Relaxed structures: I41/amd Sn(101) on Fm-3m NdS(100)

6 cells of Sn(101) on 7 of NdS(100), with [1-1-1] along [01-3]; the film is strained by +2.5% and −3.5% in the plane and +0.8% along its normal. The learned potential PET-MAD placed the film on the substrate, for up to three pairs of terminations. DFT then relaxed up to 6 Å on each side of the interface, with the rest of the substrate held and the rest of the film rigid, and the same atoms of each slab alone.

The interface (Nd35S35Sn60), relaxed in r2SCAN+rVV10:
130
Lattice="4.0555 8.111 0 -12.1666 4.0555 0 0 0 40.32" pbc="T T F"
S -6.082 2.035 6.748
S -2.027 2.035 6.748
S -10.138 6.091 6.748
S -6.083 6.091 6.748
S -2.027 6.091 6.748
S 2.029 6.091 6.748
S -6.082 10.146 6.748
Nd 0 0.007 7.007
Nd -8.111 4.062 7.007
Nd -4.056 4.062 7.007
Nd 0 4.062 7.007
Nd -8.111 8.118 7.007
Nd -4.056 8.118 7.007
Nd 0 8.118 7.007
S 0 0.006 9.836
Nd -6.082 2.033 9.818
Nd -2.027 2.033 9.818
S -8.111 4.062 9.836
S -4.056 4.062 9.836
S 0 4.062 9.836
Nd -10.138 6.089 9.818
Nd -6.082 6.089 9.818
Nd -2.027 6.089 9.818
Nd 2.029 6.089 9.818
S -8.111 8.117 9.836
S -4.056 8.117 9.836
S 0 8.117 9.836
Nd -6.082 10.144 9.818
Nd 0 0 12.775
S -6.083 2.028 12.775
S -2.028 2.028 12.775
Nd -8.111 4.056 12.775
Nd -4.056 4.056 12.775
Nd 0 4.056 12.775
S -10.139 6.083 12.775
S -6.083 6.083 12.775
S -2.028 6.083 12.775
S 2.028 6.083 12.775
Nd -8.111 8.111 12.775
Nd -4.056 8.111 12.775
Nd 0 8.111 12.775
S -6.083 10.139 12.775
Nd -2.032 2.019 15.632
Nd -10.142 6.07 15.622
Nd -6.077 6.068 15.641
Nd 2.029 6.074 15.608
Nd -6.081 10.125 15.63
Nd -2.022 10.132 15.624
S -8.11 4.044 15.741
S -4.053 4.046 15.727
S -0.004 4.042 15.735
Nd -2.028 6.072 15.661
S -8.106 8.099 15.722
S -4.054 8.099 15.743
S -0.001 8.1 15.742
S -8.11 12.154 15.694
S -1.993 2.023 18.43
S -10.146 6.056 18.413
S -6.022 6.1 18.444
S 2.03 6.058 18.373
S -6.086 10.128 18.427
S -2.032 10.116 18.404
S -2.067 6.03 18.507
Nd -8.107 12.157 18.708
Nd -4.067 3.979 18.756
Nd -8.123 8.053 18.784
Nd -8.089 4.065 18.907
Nd 0.051 4.06 18.864
Nd 0.001 8.083 18.886
Nd -4.052 8.147 19.011
Sn 2.322 7.414 21.433
Sn -1.954 8.231 21.52
Sn -9.912 8.396 21.513
Sn -3.505 1.894 21.576
Sn -8.176 5.927 21.558
Sn -3.987 10.369 21.561
Sn -5.68 4.079 21.655
Sn -10.696 4.15 21.73
Sn -0.54 2.582 21.786
Sn -6.778 9.001 21.764
Sn -0.525 5.742 21.993
Sn -4.538 6.808 22.23
Sn -2.663 4.888 24.061
Sn -0.597 9.052 24.119
Sn 1.548 3.639 24.221
Sn -6.915 6.307 24.197
Sn 3.302 7.646 24.177
Sn -4.596 10.23 24.335
Sn -9.664 4.881 24.531
Sn -5.418 3.742 24.657
Sn 0.637 6.446 24.792
Sn -7.348 9.217 24.788
Sn -1.181 2.427 24.855
Sn -3.218 7.699 24.958
Sn -3.315 1.538 26.928
Sn -7.37 2.89 26.928
Sn -11.426 4.242 26.928
Sn -1.287 5.594 26.928
Sn -5.343 6.946 26.928
Sn -9.398 8.297 26.928
Sn 0.111 3.036 27.698
Sn -3.945 4.388 27.698
Sn -8 5.739 27.698
Sn 2.139 7.091 27.698
Sn -1.917 8.443 27.698
Sn -5.973 9.795 27.698
Sn -1.98 2.222 29.721
Sn -6.036 3.574 29.721
Sn -10.091 4.926 29.721
Sn 0.048 6.278 29.721
Sn -4.008 7.63 29.721
Sn -8.063 8.981 29.721
Sn 1.447 3.73 30.575
Sn -2.608 5.082 30.575
Sn -6.664 6.434 30.575
Sn 3.475 7.786 30.575
Sn -0.581 9.137 30.575
Sn -4.636 10.489 30.575
Sn -0.781 2.805 32.489
Sn -4.837 4.157 32.489
Sn -8.893 5.509 32.489
Sn 1.246 6.861 32.489
Sn -2.809 8.213 32.489
Sn -6.865 9.565 32.489
Sn -3.389 1.614 33.292
Sn -7.444 2.966 33.292
Sn -11.5 4.318 33.292
Sn -1.361 5.67 33.292
Sn -5.417 7.021 33.292
Sn -9.472 8.373 33.292

The strained slab of I41/amd Sn(101) alone (Sn60), relaxed in r2SCAN+rVV10:
60
Lattice="4.0555 8.111 0 -12.1666 4.0555 0 0 0 25.6" pbc="T T F"
Sn 0.207 2.925 6.833
Sn -3.839 4.276 6.82
Sn -7.901 5.63 6.838
Sn 2.253 6.982 6.819
Sn -1.813 8.334 6.837
Sn -5.861 9.685 6.822
Sn -2.377 1.726 7.632
Sn -6.425 3.085 7.636
Sn -10.489 4.43 7.626
Sn -0.334 5.789 7.631
Sn -4.401 7.133 7.627
Sn -8.447 8.494 7.636
Sn 1.519 3.527 9.522
Sn -2.541 4.88 9.515
Sn -6.594 6.234 9.529
Sn 3.538 7.584 9.523
Sn -0.512 8.934 9.533
Sn -4.568 10.285 9.521
Sn -1.162 2.341 10.416
Sn -5.217 3.692 10.42
Sn -9.275 5.038 10.415
Sn 0.865 6.39 10.422
Sn -3.192 7.743 10.416
Sn -7.245 9.101 10.421
Sn -3.26 1.506 12.43
Sn -7.315 2.858 12.43
Sn -11.371 4.21 12.43
Sn -1.232 5.562 12.43
Sn -5.287 6.914 12.43
Sn -9.343 8.266 12.43
Sn 0.166 3.004 13.199
Sn -3.89 4.356 13.199
Sn -7.945 5.707 13.199
Sn 2.194 7.059 13.199
Sn -1.862 8.411 13.199
Sn -5.917 9.763 13.199
Sn -1.925 2.19 15.222
Sn -5.98 3.542 15.222
Sn -10.036 4.894 15.222
Sn 0.103 6.246 15.222
Sn -3.953 7.598 15.222
Sn -8.008 8.949 15.222
Sn 1.502 3.698 16.076
Sn -2.553 5.05 16.076
Sn -6.609 6.402 16.076
Sn 3.53 7.754 16.076
Sn -0.525 9.106 16.076
Sn -4.581 10.457 16.076
Sn -0.726 2.773 17.99
Sn -4.782 4.125 17.99
Sn -8.837 5.477 17.99
Sn 1.301 6.829 17.99
Sn -2.754 8.181 17.99
Sn -6.809 9.533 17.99
Sn -3.334 1.582 18.794
Sn -7.389 2.934 18.794
Sn -11.445 4.286 18.794
Sn -1.306 5.638 18.794
Sn -5.362 6.99 18.794
Sn -9.417 8.341 18.794
